Relaxed surfaces of BaCaSi (Pnma)

Miller indices refer to the conventional cell with roughly a = 8.3 Å, b = 5.0 Å, c = 9.4 Å. A slab's termination, or an adsorbate's site, needn't be the most stable one. Unless it was free, the lattice is the bulk crystal's, which may come from another functional.

A (001) slab (8 Ba, 8 Ca and 8 Si atoms), relaxed in r2SCAN:
24
Lattice="5.0768 0 0 0 8.5707 0 0 0 32.7072" pbc="T T F"
Ba 1.269 3.899 7.736
Si 3.808 2.053 8.753
Ca 3.808 7.634 8.753
Ca 1.269 1.214 10.198
Si 1.269 6.658 10.294
Ba 3.808 4.217 11.132
Ba 3.808 8.417 12.447
Si 1.269 2.394 13.146
Ca 1.269 5.493 13.366
Ca 3.808 3.062 14.762
Si 3.808 6.163 15.001
Ba 1.269 0.217 15.721
Ba 1.269 4.502 16.986
Si 3.808 1.877 17.707
Ca 3.808 7.347 17.945
Ca 1.269 1.208 19.341
Si 1.269 6.679 19.561
Ba 3.808 4.132 20.26
Ba 3.808 8.502 21.575
Si 1.269 2.373 22.413
Ca 1.269 5.499 22.509
Ca 3.808 3.349 23.954
Si 3.808 6.339 23.954
Ba 1.269 8.184 24.971
